Relaxed crystal structures

CaCo4(TeO3)4Cl2 (C2/c), relaxed in r2SCAN+U+rVV10:
{"group": "C2/c", "cell": {"a": 19.449, "b": 5.307, "c": 16.831, "beta": 124.7}, "sites": [["Ca", "4e", 0, 0.2291, 0.25], ["Co", "8f", 0.001, 0.274, 0.6134], ["Co", "8f", 0.0975, 0.2869, 0.4854], ["Te", "8f", 0.1266, 0.1925, 0.14], ["Te", "8f", 0.1529, 0.1981, 0.8789], ["Cl", "8f", 0.2463, 0.1866, 0.6073], ["O", "8f", 0.0378, 0.3491, 0.1369], ["O", "8f", 0.0729, 0.1105, 0.5756], ["O", "8f", 0.0827, 0.0079, 0.397], ["O", "8f", 0.0858, 0.4719, 0.8643], ["O", "8f", 0.0942, 0.1079, 0.7486], ["O", "8f", 0.1011, 0.3597, 0.0277]]}

SrCo4(TeO3)4Cl2 (C2/c), relaxed in r2SCAN+U+rVV10:
{"group": "C2/c", "cell": {"a": 19.252, "b": 5.388, "c": 17.377, "beta": 125.8}, "sites": [["Sr", "4e", 0, 0.2282, 0.25], ["Co", "8f", 0.0032, 0.2751, 0.6153], ["Co", "8f", 0.0992, 0.2857, 0.4871], ["Te", "8f", 0.1263, 0.1967, 0.1346], ["Te", "8f", 0.156, 0.2056, 0.8811], ["Cl", "8f", 0.2516, 0.204, 0.6146], ["O", "8f", 0.0359, 0.3414, 0.1318], ["O", "8f", 0.0742, 0.1102, 0.5774], ["O", "8f", 0.0916, 0.0037, 0.4058], ["O", "8f", 0.0891, 0.4698, 0.8731], ["O", "8f", 0.0912, 0.1341, 0.7511], ["O", "8f", 0.0976, 0.3638, 0.0253]]}

MgCo4(TeO3)4Br2 (C2/c), relaxed in r2SCAN+U+rVV10:
{"group": "C2/c", "cell": {"a": 20.16, "b": 5.259, "c": 16.172, "beta": 123.71}, "sites": [["Mg", "4e", 0, 0.2531, 0.25], ["Co", "8f", 0.0085, 0.2817, 0.618], ["Co", "8f", 0.0869, 0.2787, 0.4713], ["Te", "8f", 0.1241, 0.189, 0.1401], ["Te", "8f", 0.1444, 0.2158, 0.8778], ["Br", "8f", 0.2393, 0.182, 0.6016], ["O", "8f", 0.0419, 0.3348, 0.149], ["O", "8f", 0.0693, 0.1061, 0.5684], ["O", "8f", 0.0632, -0.0009, 0.3685], ["O", "8f", 0.0778, 0.4955, 0.8538], ["O", "8f", 0.1124, 0.1547, 0.7482], ["O", "8f", 0.092, 0.3656, 0.0209]]}

MgCo4(TeO3)4Cl2 (C2/c), relaxed in r2SCAN+U+rVV10:
{"group": "C2/c", "cell": {"a": 19.465, "b": 5.254, "c": 16.165, "beta": 124.27}, "sites": [["Mg", "4e", 0, 0.258, 0.25], ["Co", "8f", 0.008, 0.2807, 0.617], ["Co", "8f", 0.0922, 0.2809, 0.4739], ["Te", "8f", 0.1297, 0.1865, 0.1428], ["Te", "8f", 0.1496, 0.2111, 0.8786], ["Cl", "8f", 0.2405, 0.1766, 0.5973], ["O", "8f", 0.044, 0.3364, 0.1492], ["O", "8f", 0.072, 0.1069, 0.569], ["O", "8f", 0.0655, 0.0039, 0.3687], ["O", "8f", 0.0799, 0.4893, 0.8546], ["O", "8f", 0.1168, 0.1537, 0.7485], ["O", "8f", 0.0983, 0.3624, 0.0237]]}

CaCo4(TeO3)4Cl2 (C2/c), relaxed in HSE06+D3:
{"group": "C2/c", "cell": {"a": 19.312, "b": 5.295, "c": 16.757, "beta": 124.99}, "sites": [["Ca", "4e", 0, 0.2313, 0.25], ["Co", "8f", 0.0013, 0.2737, 0.6119], ["Co", "8f", 0.0994, 0.2867, 0.4865], ["Te", "8f", 0.1279, 0.1918, 0.1415], ["Te", "8f", 0.154, 0.1977, 0.8795], ["Cl", "8f", 0.2479, 0.1807, 0.6092], ["O", "8f", 0.0385, 0.3479, 0.1372], ["O", "8f", 0.074, 0.1085, 0.5757], ["O", "8f", 0.0841, 0.0092, 0.3973], ["O", "8f", 0.0868, 0.4703, 0.8651], ["O", "8f", 0.0963, 0.1083, 0.7492], ["O", "8f", 0.1036, 0.3613, 0.0303]]}
